Relaxed crystal structures

CaCoF6 (R-3), relaxed in r2SCAN:
{"group": "R-3", "cell": {"a": 5.102, "c": 13.924}, "sites": [["Co", "3a", 0, 0, 0], ["Ca", "3b", 0, 0, 0.5], ["F", "18f", 0.2905, 0.2802, 0.0737]]}

CoSiF8 (C2/m), relaxed in r2SCAN+U:
{"group": "C2/m", "cell": {"a": 9.615, "b": 5.204, "c": 4.601, "beta": 90.51}, "sites": [["Co", "2a", 0, 0, 0], ["Si", "2d", 0, 0.5, 0.5], ["F", "4i", 0.1561, 0, 0.162], ["F", "4i", 0.3542, 0, 0.6694], ["F", "8j", 0.0662, 0.2622, 0.7314]]}

CoFeF8 (P-1), relaxed in r2SCAN+U:
{"group": "P-1", "cell": {"a": 5.377, "b": 4.952, "c": 5.256, "alpha": 89.85, "beta": 117.74, "gamma": 90.22}, "sites": [["Co", "1a", 0, 0, 0], ["Fe", "1g", 0, 0.5, 0.5], ["F", "2i", 0.8843, 0.3206, 0.1565], ["F", "2i", 0.8859, 0.1829, 0.6551], ["F", "2i", 0.3264, 0.1271, 0.123], ["F", "2i", 0.3312, 0.3684, 0.6255]]}

CoVF9 (P1), relaxed in r2SCAN+U:
{"group": "P1", "cell": {"a": 4.856, "b": 4.854, "c": 6.982, "alpha": 82.42, "beta": 103.11, "gamma": 120}, "sites": [["Co", "1a", 0, 0, 0], ["V", "1a", 0.4483, 0.6529, 0.3742], ["F", "1a", 0.3438, 0.3327, 0.2016], ["F", "1a", 0.7198, 0.9338, 0.2018], ["F", "1a", 0.1206, 0.7099, 0.2018], ["F", "1a", 0.6568, 0.6748, 0.8835], ["F", "1a", 0.2881, 0.0247, 0.8799], ["F", "1a", 0.9392, 0.3082, 0.882], ["F", "1a", 0.5182, 0.9623, 0.5049], ["F", "1a", 0.1744, 0.3634, 0.5045], ["F", "1a", 0.7736, 0.6192, 0.5038]]}

CoGeF8 (Imm2), relaxed in r2SCAN:
{"group": "Imm2", "cell": {"a": 6.346, "b": 6.503, "c": 5.564}, "sites": [["Co", "2a", 0, 0, 0], ["Ge", "2b", 0, 0.5, 0.2533], ["F", "4c", 0.1971, 0, 0.7516], ["F", "4c", 0.1996, 0, 0.1988], ["F", "4d", 0, 0.2998, 0.4561], ["F", "4d", 0, 0.3153, 0.0059]]}

CoGeF8 (P21/c), relaxed in r2SCAN+U:
{"group": "P2_1/c", "cell": {"a": 10.846, "b": 4.762, "c": 5.344, "beta": 116.48}, "sites": [["Co", "2a", 0, 0, 0], ["Ge", "2b", 0.5, 0, 0], ["F", "4e", 0.9434, 0.3055, 0.1313], ["F", "4e", 0.16, 0.1373, 0.124], ["F", "4e", 0.4364, 0.2638, 0.1816], ["F", "4e", 0.6562, 0.1584, 0.1345]]}

CoGeF8 (P21/c), relaxed in r2SCAN+U:
{"group": "P2_1/n", "cell": {"a": 10.701, "b": 4.835, "c": 5.247, "beta": 115.96}, "sites": [["Co", "2a", 0, 0, 0], ["Ge", "2b", 0, 0.5, 0.5], ["F", "4e", 0.9418, 0.3115, 0.1564], ["F", "4e", 0.9403, 0.2049, 0.6488], ["F", "4e", 0.1601, 0.132, 0.1186], ["F", "4e", 0.162, 0.3553, 0.6216]]}
